Relaxed structures: amorphous SiO2/HfO2 with an oxide layer of 75% Ce and 25% Y

Each slab has the added oxide between SiO2 below and HfO2 above. Learned potentials melted, quenched and relaxed it. DFT then relaxed only its middle, for up to 12 steps.

A slab (Ce6Hf24O111Si24Y2), relaxed in r2SCAN:
167
Lattice="10.5 0 0 0 10.5 0 0 0 30" pbc="T T F"
O 3.967 4.629 5.427
O 3.258 1.998 5.662
O 1.226 3.705 5.718
O 4.621 7.228 5.76
Si 2.859 3.557 6.022
O 6.643 5.344 6.09
Si 5.016 5.669 6.174
O 6.356 9.007 6.424
O 9.648 1.973 6.49
O 9.304 4.615 6.47
O 8.404 7.239 6.528
O 3.869 9.921 6.479
Si 10.417 3.417 6.7
Si 4.815 8.59 6.694
O 8.76 9.915 6.651
Si 3.644 0.997 6.909
Si 8.084 5.656 6.854
Si 7.81 8.662 7.056
Si 8.967 0.831 7.439
O 5.014 1.647 7.497
O 2.965 3.715 7.633
O 4.716 5.544 7.752
O 7.546 1.38 7.997
O 2.458 1.23 8.051
O 0.539 3.223 8.219
O 4.599 8.04 8.223
O 2.336 6.853 8.407
O 8.011 5.58 8.483
Si 6.07 1.26 8.644
Si 2.073 2.758 8.585
Si 3.93 6.607 8.649
O 9.85 0.458 8.733
O 7.625 8.585 8.689
O 5.637 10.237 9.013
O 10.43 6.488 9.207
O 0.984 8.976 9.299
Si 1.252 7.366 9.509
Si 8.994 5.982 9.701
O 5.861 2.327 9.822
Si 6.543 9.13 9.807
Si 0.098 10.18 9.969
O 2.513 2.853 10.091
O 4.139 6.424 10.231
O 9.162 4.657 10.597
O 8.309 7.104 10.659
O 7.645 9.799 10.835
O 0.617 0.899 10.922
O 5.762 8.28 10.947
O 1.788 6.951 10.997
O 10.011 9.198 11.18
Si 5.736 2.685 11.397
Si 8.566 8.571 11.428
Si 3.35 7.174 11.513
Si 2.893 2.481 11.628
O 6.877 3.854 11.643
O 4.296 3.341 11.809
Si 8.513 3.893 11.842
O 9.289 2.511 12.008
O 3.249 8.726 11.996
O 3.235 0.976 12.088
O 6.053 1.372 12.227
Si 0.25 1.821 12.263
O 1.49 2.894 12.381
Ce 6.351 6.501 12.516
O 4.213 6.473 12.711
Ce 4.998 10.103 12.71
O 8.167 8.056 12.864
O 8.537 4.863 13.148
O 0.171 0.918 13.582
Ce 1.643 9.721 13.774
O 6.566 9.642 14.206
O 0.309 8.403 14.309
O 6.658 6.66 14.476
O 3.74 9.955 14.484
Si 8.758 4.559 14.756
O 6.822 1.684 14.986
O 9.849 3.449 15.039
Y 8.738 8.212 14.994
O 7.254 4.2 15.384
O 9.257 5.932 15.439
Si 6.931 0.12 15.459
O 8.501 10.318 15.814
O 1.609 0.176 15.884
Y 10.217 1.541 16.164
Si 6.859 2.779 16.188
O 5.731 10.453 16.554
Ce 3.606 0.082 16.705
Ce 0.515 5.223 16.837
Ce 6.449 6.206 16.761
O 5.416 2.921 16.89
O 8.22 2.469 17.036
O 1.248 3.109 16.958
O 1.469 6.938 17.01
O 8.023 7.652 16.995
O 4.969 7.461 17.064
O 3.231 9.29 18.475
O 3.273 1.429 18.595
O 10.237 1.441 18.641
O 10.154 4.022 18.721
O 6.794 4.103 18.713
O 10.161 6.592 18.737
O 10.195 9.14 18.682
O 3.233 3.963 18.783
O 6.641 6.684 18.901
O 6.674 9.165 18.891
O 6.692 1.544 18.999
Hf 1.488 2.818 19.011
Hf 5.028 2.853 19.015
O 3.197 6.789 19.029
Hf 1.402 7.907 18.985
Hf 8.44 8.075 19.035
Hf 8.432 2.756 19.122
Hf 4.924 8.005 19.133
Hf 10.237 0.094 20.231
Hf 6.688 0.089 20.343
Hf 3.195 0.167 20.29
Hf 3.223 5.332 20.358
Hf 6.735 5.344 20.398
Hf 10.163 5.37 20.368
O 1.512 9.481 20.395
O 5.006 4.242 20.533
O 1.425 4.256 20.49
O 4.847 9.515 20.543
O 8.499 9.528 20.519
O 8.459 4.208 20.625
O 1.488 1.526 20.681
O 4.836 1.565 20.733
O 1.327 6.795 20.744
O 8.462 6.792 20.733
O 8.56 1.516 20.752
O 5.001 6.767 20.812
O 3.203 0.392 22.442
O 6.7 0.394 22.441
O 10.198 0.391 22.438
O 3.202 5.642 22.441
O 6.696 5.642 22.443
O 10.201 5.641 22.438
O 3.204 2.919 22.634
O 6.697 2.919 22.635
O 10.202 2.917 22.633
O 3.203 8.168 22.634
O 6.699 8.17 22.633
O 10.2 8.168 22.633
Hf 1.453 1.803 22.921
Hf 4.95 1.801 22.925
Hf 8.449 1.803 22.922
Hf 1.451 7.054 22.92
Hf 4.951 7.051 22.924
Hf 8.45 7.054 22.922
Hf 3.203 4.388 24.024
Hf 6.7 4.388 24.026
Hf 10.202 4.388 24.021
Hf 3.203 9.638 24.025
Hf 6.701 9.639 24.025
Hf 10.202 9.641 24.022
O 1.447 0.434 24.395
O 4.955 0.432 24.401
O 8.453 0.433 24.397
O 1.454 3.24 24.448
O 8.45 3.239 24.448
O 1.448 5.682 24.391
O 4.951 5.681 24.399
O 8.452 5.68 24.392
O 1.453 8.493 24.446
O 8.45 8.491 24.448
O 4.949 3.238 24.456
O 4.952 8.489 24.452

A slab (Ce6Hf24O111Si24Y2), relaxed in r2SCAN:
167
Lattice="10.5 0 0 0 10.5 0 0 0 30" pbc="T T F"
O 2.502 4.258 5.308
O 5.231 5.897 5.53
O 10.445 3.09 5.726
Si 3.899 4.96 5.957
O 7.493 2.953 6.152
O 7.966 6.501 6.187
Si 1.437 3.488 6.321
O 4.702 3.563 6.285
Si 9.06 3.06 6.667
Si 6.396 6.218 6.674
O 0.376 6.528 6.699
O 3.147 6.063 6.93
O 2.119 2.193 6.985
Si 6.14 3.351 7.034
Si 9.309 6.097 7.07
O 9.16 4.525 7.311
O 5.918 7.503 7.53
O 6.425 4.864 7.611
Si 1.668 5.991 7.62
O 9.197 1.808 7.7
O 1.319 4.409 7.681
O 5.834 2.175 8.104
O 3.481 0.656 8.35
O 5.696 10.062 8.268
Si 2.323 1.757 8.537
O 9.209 6.753 8.518
Si 6.169 8.598 8.689
Si 5.029 0.92 8.768
O 7.749 8.847 8.881
O 0.892 1.212 9.059
O 1.892 6.64 9.1
Si 9.854 1.72 9.182
Si 8.581 7.657 9.652
O 2.897 2.648 9.781
O 9.82 3.103 10.003
O 9.165 0.595 10.108
O 5.518 8.539 10.2
O 5.061 1.299 10.35
Si 1.584 6.14 10.616
O 7.593 6.706 10.56
O 9.616 8.466 10.573
O 0.118 5.444 10.722
O 2.651 4.956 10.898
Si 3.791 2.101 11.029
O 5.128 5.725 10.957
Si 9.17 9.911 11.203
Si 10.092 4.031 11.297
Si 6.418 6.385 11.628
Si 6.092 9.186 11.596
O 7.568 9.809 11.562
O 1.774 7.28 11.691
Si 3.955 4.961 11.824
O 4.394 3.354 11.905
O 3.078 1.062 12.037
O 8.687 4.24 12.051
O 0.544 3.425 12.463
O 6.141 7.792 12.463
O 10.108 10.142 12.483
O 5.228 10.208 12.467
O 6.748 5.471 12.914
Si 3.727 0.028 13.147
O 3.693 5.684 13.23
O 2.965 9.161 13.303
Si 8.087 4.716 13.477
Hf 2.22 7.375 13.631
Ce 6.007 2.007 13.933
Si 0.852 3.75 14.042
Si 10.149 9.583 14.055
O 1.233 5.378 14.198
O 8.828 5.894 14.295
O 0.448 8.146 14.27
O 8.56 9.279 14.312
O 7.687 3.461 14.374
O 4.186 0.775 14.483
O 2.126 2.932 14.541
Ce 7.259 7.638 14.68
O 0.336 0.219 14.963
O 4.912 3.27 15.008
O 10.232 3.471 15.199
Y 3.337 4.727 15.423
O 5.833 6.466 15.474
O 3.15 7.214 15.484
O 6.684 1.35 15.731
Ce 10.421 6.077 16.044
Ce 1.203 1.599 16.424
Y 8.25 2.875 16.596
O 8.601 7.612 16.585
O 6.254 8.769 16.586
Hf 4.564 7.375 16.852
O 2.747 0.233 16.981
Ce 4.722 1.824 17.041
O 2.887 3.065 17.03
O 1.585 5.376 17.017
O 9.286 4.9 17.341
O 9.436 1.125 17.397
O 6.242 3.373 17.37
O 4.212 5.51 17.447
Si 7.437 8.193 17.557
O 6.689 7.052 18.442
O 3.952 8.305 18.589
O 8.094 9.116 18.721
O 1.11 0.819 18.819
O 0.861 3.36 18.844
Hf 2.646 4.565 18.774
O 0.769 8.812 18.82
O 4.465 0.589 18.854
Hf 9.807 10.33 18.886
Hf 2.744 10.044 18.991
O 4.321 3.2 19.059
O 8.09 3.556 19.071
Ce 5.989 4.781 19.098
Hf 9.867 4.697 19.307
O 1.175 5.842 19.633
O 3.918 5.736 19.917
O 9.271 6.478 20.05
O 6.407 1.046 20.408
O 9.562 1.075 20.391
Hf 0.671 7.607 20.427
Hf 4.577 1.875 20.538
Hf 1.069 2.14 20.502
Hf 4.484 7.518 20.502
Hf 7.7 7.745 20.467
Hf 7.884 2.255 20.59
O 2.731 0.849 20.686
O 6.278 6.295 20.751
O 2.596 8.54 20.839
O 2.51 3.514 20.895
O 9.57 8.854 20.944
O 6.124 3.5 20.983
O 9.763 3.588 21.012
O 6.04 8.83 20.955
O 0.866 2.384 22.607
O 4.363 2.384 22.608
O 7.865 2.386 22.606
O 0.867 7.634 22.609
O 4.364 7.634 22.61
O 7.868 7.635 22.609
O 0.871 4.911 22.804
O 4.37 4.91 22.803
O 7.87 4.912 22.801
O 0.869 10.16 22.803
O 4.369 10.16 22.803
O 7.869 10.161 22.801
Hf 2.619 3.795 23.093
Hf 6.12 3.797 23.091
Hf 9.62 3.798 23.091
Hf 2.619 9.046 23.095
Hf 6.119 9.048 23.093
Hf 9.619 9.047 23.093
Hf 0.869 1.133 24.191
Hf 4.37 1.133 24.192
Hf 7.87 1.133 24.19
Hf 0.871 6.382 24.194
Hf 4.371 6.38 24.194
Hf 7.871 6.382 24.193
O 2.616 2.425 24.566
O 6.117 2.427 24.562
O 9.617 2.427 24.563
O 2.622 5.234 24.618
O 6.122 5.235 24.617
O 9.621 5.235 24.617
O 2.616 7.675 24.569
O 6.117 7.676 24.565
O 9.619 7.677 24.567
O 2.62 10.484 24.617
O 6.121 10.485 24.616
O 9.619 10.485 24.617

A slab (Ce6Hf24O111Si24Y2), relaxed in r2SCAN:
167
Lattice="10.5 0 0 0 10.5 0 0 0 29" pbc="T T F"
O 4.016 4.548 5.103
O 1.372 5.433 5.222
O 9.2 5.596 5.175
O 5.059 8.904 5.184
O 6.581 5.103 5.309
O 3.246 7.139 5.282
O 7.426 7.683 5.348
O 7.062 10.428 5.421
O 5.934 2.507 5.467
O 8.515 2.015 5.57
O 2.529 9.743 5.561
O 0.161 3.307 5.743
Si 2.9 5.617 5.69
Si 5.436 4.038 5.774
Si 7.759 6.128 5.757
Si 6.535 8.962 5.85
O 0.315 0.647 5.873
Si 0.003 4.905 5.896
Si 3.629 8.592 5.854
Si 7.073 1.446 6
Si 9.963 1.967 6.273
Si 1.467 10.311 6.646
O 2.956 5.472 7.315
O 5.168 4.098 7.389
O 7.894 6.068 7.368
O 0.84 8.974 7.364
O 10.377 5.223 7.495
O 3.792 8.636 7.49
O 6.391 8.9 7.489
O 7.075 1.338 7.619
O 2.117 0.875 7.719
O 5.305 6.587 7.849
O 9.82 1.981 7.893
Si 4.356 5.309 8.114
O 4.625 1.343 8.198
Si 5.158 8.145 8.231
Si 9.157 5.873 8.348
Si 10.494 8.713 8.716
O 9.407 9.931 8.733
O 9.712 7.332 8.806
Si 3.152 1.272 8.908
Si 6.104 1.546 8.878
Si 9.705 0.97 9.109
O 2.821 2.722 9.525
O 6.438 2.928 9.636
O 3.908 5.071 9.65
O 8.781 5.086 9.712
O 5.175 8.423 9.827
O 6.239 0.367 9.976
O 0.573 0.948 10.011
O 1.029 8.852 9.966
O 2.989 0.187 10.168
O 8.706 1.516 10.246
Si 2.836 4.083 10.416
O 1.334 4.671 10.465
O 7.585 8.713 10.737
Si 6.147 9.456 10.679
Si 1.494 10.244 10.683
Si 6.626 3.392 11.208
O 6.241 4.979 11.171
Ce 9.982 4.366 11.501
Ce 7.365 6.715 11.598
O 5.536 2.409 11.958
O 8.11 3.292 11.962
O 3.268 3.828 11.962
Ce 9.439 0.948 12.143
O 9.427 6.456 12.148
O 5.638 9.554 12.239
O 0.901 10.245 12.192
O 0.325 2.506 12.355
Si 4.371 3.029 12.927
O 7.625 8.302 13.446
O 7.491 5.654 13.599
Si 6.533 9.468 13.629
O 3.453 1.962 13.749
O 7.281 0.448 13.861
O 5.216 4.028 13.886
O 0.012 4.723 13.912
O 9.617 1.189 14.339
Ce 9.319 6.573 14.326
Ce 1.344 3.095 14.409
O 5.505 9.173 14.896
Si 8.068 1.382 14.996
O 7.777 2.942 15.018
Hf 6.667 4.595 15.098
O 2.752 4.518 15.18
O 4.95 6.27 15.321
Y 3.655 0.351 15.362
O 9.512 8.144 15.6
O 1.69 1.527 15.815
O 5.431 1.355 15.937
O 2.016 9.104 15.908
Y 0.111 10.118 15.893
Si 3.995 5.093 16.006
O 7.56 6.221 16.308
O 8.338 0.798 16.462
O 5.214 4.121 16.501
Hf 5.661 7.813 16.459
O 3.426 5.831 17.343
O 0.082 6.148 17.414
Ce 1.902 7.476 17.513
O 4.19 8.541 17.479
O 3.498 0.738 17.602
Hf 5.21 2.208 17.644
O 0.103 3.327 17.638
O 7.171 8.573 17.564
Hf 8.893 7.321 17.708
O 10.465 8.752 17.741
O 0.159 0.809 17.768
O 7.176 3.056 17.83
O 3.432 3.263 17.869
Hf 1.856 1.986 18.107
Hf 8.961 2.088 18.069
O 5.676 0.586 18.89
O 5.46 5.783 19.042
O 8.655 5.78 19.023
Hf 0.135 4.769 19.113
Hf 3.816 9.904 19.146
Hf 3.667 4.787 19.211
O 8.738 0.549 19.332
Hf 6.99 4.566 19.255
O 1.868 5.866 19.325
Hf 7.101 9.727 19.292
Hf 0.161 9.966 19.316
O 2.013 8.641 19.44
O 1.935 0.594 19.552
O 1.721 3.335 19.692
O 5.307 3.314 19.694
O 8.955 3.327 19.71
O 8.863 8.471 19.65
O 5.392 8.706 19.793
O 0.121 4.477 21.334
O 3.621 4.477 21.335
O 7.123 4.478 21.335
O 0.119 9.728 21.35
O 3.619 9.729 21.347
O 7.122 9.728 21.345
O 0.119 1.949 21.536
O 3.621 1.948 21.534
O 7.118 1.949 21.535
O 0.12 7.202 21.54
O 3.621 7.203 21.539
O 7.119 7.201 21.538
Hf 1.87 3.063 21.816
Hf 5.37 3.062 21.819
Hf 8.869 3.064 21.817
Hf 1.87 8.316 21.832
Hf 5.371 8.315 21.829
Hf 8.87 8.316 21.83
Hf 0.118 0.481 22.93
Hf 3.62 0.479 22.929
Hf 7.119 0.477 22.928
Hf 0.119 5.723 22.921
Hf 3.62 5.724 22.921
Hf 7.119 5.724 22.921
O 1.87 1.625 23.346
O 5.368 1.623 23.349
O 8.868 1.625 23.347
O 1.87 4.428 23.291
O 5.371 4.428 23.292
O 8.873 4.429 23.291
O 8.868 6.869 23.35
O 1.871 9.683 23.306
O 5.374 9.681 23.303
O 8.868 9.682 23.306
O 1.87 6.869 23.35
O 5.368 6.869 23.351

A slab (Ce6Hf24O111Si24Y2), relaxed in r2SCAN:
167
Lattice="10.5 0 0 0 10.5 0 0 0 30" pbc="T T F"
O 6.726 3.791 5.434
O 4.233 2.712 5.504
O 1.91 1.123 5.893
O 9.252 4.657 5.93
Si 5.255 3.833 6.119
O 4.84 5.424 6.098
O 0.233 6.815 6.247
O 0.331 9.541 6.269
Si 3.357 1.663 6.42
Si 7.985 3.82 6.462
O 4.16 0.255 6.648
O 8.543 8.26 6.723
O 8.288 2.269 6.78
Si 10.364 5.351 6.885
Si 10.164 8.204 6.882
Si 1.011 0.326 6.995
O 1.026 4.237 7.028
O 6.202 9.382 7.122
O 4.175 7.852 7.254
Si 4.406 6.244 7.463
Si 4.647 9.438 7.501
O 10.489 1.35 7.7
O 2.946 2.609 7.701
O 5.408 3.419 7.716
Si 7.622 9.087 7.775
O 7.623 4.59 7.852
O 3.037 5.492 7.854
Si 8.918 1.454 8.019
Si 2.288 4.052 8.029
O 8.337 10.475 8.112
O 1.908 10.267 8.219
O 9.9 5.67 8.418
O 10.433 8.205 8.496
Si 6.268 4.406 8.705
O 5.475 5.844 8.672
O 4.267 9.809 9.042
O 7.386 8.302 9.161
O 8.599 2.178 9.416
Si 10.288 6.881 9.424
Si 2.749 9.916 9.54
O 2.089 3.946 9.66
O 6.728 3.967 10.175
O 1.084 6.44 10.232
O 2.488 8.524 10.271
Si 7.479 2.5 10.567
O 9.169 7.102 10.561
O 2.555 0.582 10.676
Si 7.767 7.916 10.67
O 6.367 1.414 10.821
O 3.47 5.982 10.847
Si 2.952 4.383 10.967
Si 2.289 7.128 11.036
O 10.423 10.497 11.104
O 4.314 3.601 11.234
O 8.025 9.329 11.44
O 6.673 7.093 11.453
Si 1.279 0.666 11.706
O 8.213 2.92 11.961
Y 5.619 5.363 11.972
O 0.977 2.167 12.152
Si 9.257 10.007 12.16
Y 4.819 1.192 12.376
O 2.128 4.425 12.415
O 2.041 7.315 12.588
O 1.728 10.294 13.006
O 8.85 0.726 13.114
Si 1.902 2.998 13.241
O 9.953 9 13.223
O 4.965 9.694 13.224
Si 8.005 2.088 13.338
O 3.253 2.214 13.484
O 6.838 4.652 13.598
O 4.655 6.629 13.567
O 6.492 1.681 13.763
Si 0.746 9.542 14.031
Hf 5.477 8.301 14.385
Ce 2.684 6.472 14.477
O 1.002 3.323 14.557
O 8.598 2.741 14.712
O 1.292 8.236 14.798
O 7.019 6.968 15.424
O 0.464 10.429 15.389
Ce 7.409 4.672 15.464
O 6.929 9.424 15.61
O 3.288 4.848 15.66
O 4.113 8.001 15.792
Ce 6.587 1.211 16.137
O 4.64 0.661 16.213
Ce 10.492 2.314 16.154
O 5.874 3.345 16.203
Si 7.555 8.148 16.408
O 9.181 8.066 16.628
Hf 0.681 8.719 16.685
O 8.886 1.005 16.918
O 9.102 4.127 16.902
O 1.857 7.098 16.965
O 2.271 2.223 17.226
Ce 3.902 3.963 17.395
O 2.209 9.581 17.694
Hf 3.482 0.705 17.838
Hf 3.599 7.793 17.797
O 6.973 8.01 17.936
O 4.588 6.063 18.269
O 6.835 0.795 18.498
O 4.604 2.285 18.535
O 10.393 2.459 18.503
O 4.581 9.468 18.467
O 10.382 9.516 18.512
O 6.812 4.175 18.629
O 10.329 5.928 18.626
Hf 8.935 0.777 18.935
Hf 8.937 4.224 18.908
Ce 8.967 7.712 19.062
O 2.301 4.253 19.405
O 2.409 7.676 19.607
O 2.419 0.784 19.746
O 8.232 2.468 19.838
Hf 5.994 5.808 19.805
O 8.012 5.942 19.788
Hf 6.103 9.562 19.809
O 8.128 9.584 19.848
Hf 1.293 2.525 19.94
Hf 6.197 2.473 19.866
Hf 1.282 5.934 19.967
Hf 1.355 9.531 19.952
O 5.466 7.704 20.426
O 10.47 0.702 20.474
O 5.151 4.168 20.534
O 10.45 4.184 20.504
O 0.076 7.765 20.54
O 5.303 0.723 20.558
O 1.201 2.466 22.125
O 6.451 2.469 22.124
O 1.198 5.956 22.126
O 6.45 5.959 22.126
O 1.197 9.457 22.122
O 6.447 9.462 22.12
O 3.923 2.459 22.325
O 9.172 2.46 22.318
O 3.921 5.957 22.325
O 9.171 5.959 22.322
O 3.918 9.455 22.318
O 9.17 9.46 22.312
Hf 5.032 0.707 22.606
Hf 10.284 0.71 22.604
Hf 5.038 4.209 22.612
Hf 10.287 4.21 22.608
Hf 5.033 7.707 22.608
Hf 10.284 7.709 22.605
Hf 2.449 2.456 23.712
Hf 7.699 2.458 23.708
Hf 2.447 5.954 23.713
Hf 7.699 5.959 23.711
Hf 2.446 9.453 23.709
Hf 7.698 9.459 23.704
O 1.151 0.71 24.078
O 3.591 0.701 24.131
O 6.402 0.712 24.078
O 8.843 0.707 24.129
O 1.154 4.209 24.086
O 3.597 4.205 24.138
O 6.405 4.212 24.087
O 8.846 4.207 24.132
O 1.15 7.706 24.081
O 3.592 7.706 24.136
O 6.402 7.713 24.079
O 8.843 7.712 24.13

A slab (Ce6Hf24O111Si24Y2), relaxed in r2SCAN:
167
Lattice="10.5 0 0 0 10.5 0 0 0 30" pbc="T T F"
O 2.177 1.953 5.271
O 4.917 3.121 5.533
O 10.025 1.533 5.689
O 7.594 2.522 5.785
O 1.139 9.95 5.791
O 7.888 10.375 5.918
Si 1.027 1.058 6.05
Si 3.613 2.255 6.044
O 4.228 0.771 6.218
Si 8.544 1.323 6.334
O 7.317 7.693 6.315
Si 6.32 3.353 6.37
O 6.665 4.953 6.378
O 0.892 7.412 6.53
O 9.104 5.886 6.651
O 3.289 8.769 6.669
Si 1.653 8.799 6.838
O 0.946 4.78 6.872
Si 7.343 9.203 6.918
Si 7.544 6.204 6.958
Si 0.102 6.146 7.18
Si 4.272 9.977 7.188
O 3.107 3.1 7.344
O 5.803 9.532 7.31
O 1.308 1.248 7.655
O 6.145 2.661 7.849
Si 2.081 4.221 7.88
O 8.712 1.345 7.979
O 3.034 5.487 8.235
O 8.376 9.32 8.198
O 1.35 9.315 8.38
O 7.179 6.339 8.537
O 3.615 0.023 8.573
Si 2.012 0.276 8.766
O 10.498 6.438 8.759
Si 8.544 0.18 9.102
O 5.202 4.494 9.23
O 1.659 3.567 9.322
Si 5.778 3.015 9.376
Si 4.061 5.582 9.456
O 4.815 6.991 9.508
O 7.116 0.313 9.898
Si 6.411 6.838 9.907
O 4.647 2.068 10.076
O 9.67 0.405 10.227
O 7.134 3.11 10.232
O 2.212 0.72 10.319
Si 0.35 6.679 10.338
O 6.864 8.328 10.309
Si 3.846 0.817 10.746
O 1.823 7.335 10.727
O 4.732 9.957 10.695
Si 1.929 4.215 10.793
O 3.28 5.107 10.792
Si 6.323 9.739 10.826
O 0.555 5.134 10.907
O 9.739 7.422 11.221
O 6.459 5.983 11.286
Si 9.45 0.88 11.789
Si 7.502 3.14 11.81
O 8.069 1.632 12.115
O 1.965 3.451 12.193
O 8.644 4.198 12.202
O 3.64 1.085 12.331
O 0.091 1.898 12.283
Si 2.259 7.386 12.332
O 6.67 9.935 12.39
O 9.859 10.083 12.646
O 6.172 3.429 12.672
O 1.904 8.922 12.82
O 3.717 7.02 12.913
Ce 0.034 4.239 13.12
O 1.087 6.519 13.15
Ce 1.58 0.541 13.301
Ce 9.887 8.001 13.335
Ce 5.766 5.797 13.372
Y 4.657 2.358 13.807
O 8.169 6.961 13.866
Si 6.5 9.718 13.982
O 4.245 4.447 14.22
O 5.859 8.271 14.276
O 5.561 0.395 14.683
O 7.963 9.785 14.691
O 2.783 1.475 14.869
O 0.229 0.847 15.103
O 10.49 4.33 15.118
O 7.066 4.906 15.144
O 7.922 2.355 15.321
Ce 3.586 7.969 15.261
O 1.669 8.896 15.587
O 5.064 6.418 15.758
O 2.543 6.086 15.907
Hf 8.862 0.723 16.007
O 5.436 2.89 16.018
Si 7.017 3.513 15.984
O 9.995 7.051 15.978
Ce 7.746 7.262 16.048
Hf 3.971 4.709 16.266
Hf 1.622 1.683 16.554
Hf 0.743 5.442 16.648
Hf 5.117 0.587 16.746
O 2.133 3.668 16.701
O 4.593 9.221 16.735
O 9.127 9.421 16.89
Hf 0.45 8.763 17.217
O 10.091 1.818 17.306
O 7.002 0.699 17.45
O 3.462 1.407 17.532
O 7.42 3.855 17.532
O 1.457 10.466 17.836
O 1.321 7.06 17.99
O 4.784 4.948 18.098
O 7.927 7.031 18.057
O 10.333 4.58 18.164
Hf 10.11 2.869 18.985
Hf 6.286 4.297 19.075
O 4.881 10.414 19.175
Hf 2.85 0.502 19.303
O 10.216 8.679 19.335
Hf 6.74 0.661 19.492
O 1.429 2.14 19.576
O 5.405 2.497 19.565
O 8.286 2.232 19.67
Hf 8.528 7.679 19.869
O 2.722 9.063 19.899
Hf 1.395 7.473 19.959
Y 4.811 8.08 20.016
O 7.126 9.185 19.958
O 6.648 6.165 20.191
O 3.159 6.441 20.302
O 10.137 6.357 20.354
O 10.181 3.777 21.027
O 3.188 3.737 21.236
O 6.694 3.814 21.211
O 3.191 1.181 21.333
O 6.692 1.247 21.469
O 10.149 1.371 21.518
Hf 1.435 2.747 21.645
Hf 4.904 2.781 21.634
Hf 8.466 2.743 21.718
O 1.411 7.197 22.031
O 4.913 7.196 22.025
O 8.425 7.193 22.029
Hf 3.183 5.663 22.228
Hf 6.688 5.66 22.227
Hf 10.183 5.66 22.229
O 1.432 4.674 22.726
O 4.933 4.677 22.724
O 8.432 4.67 22.735
O 1.416 9.768 22.707
O 4.921 9.769 22.695
O 8.416 9.764 22.71
Hf 3.163 0.368 23.244
Hf 6.664 0.368 23.256
Hf 10.162 0.366 23.255
O 1.422 1.704 23.41
O 4.92 1.704 23.412
O 8.423 1.7 23.428
Hf 1.419 8.1 23.836
Hf 4.92 8.104 23.831
Hf 8.422 8.096 23.837
O 3.172 6.849 23.968
O 10.173 6.845 23.974
O 6.673 6.851 23.965
O 3.175 9.29 24.547
O 6.662 9.289 24.556
O 10.168 9.286 24.556
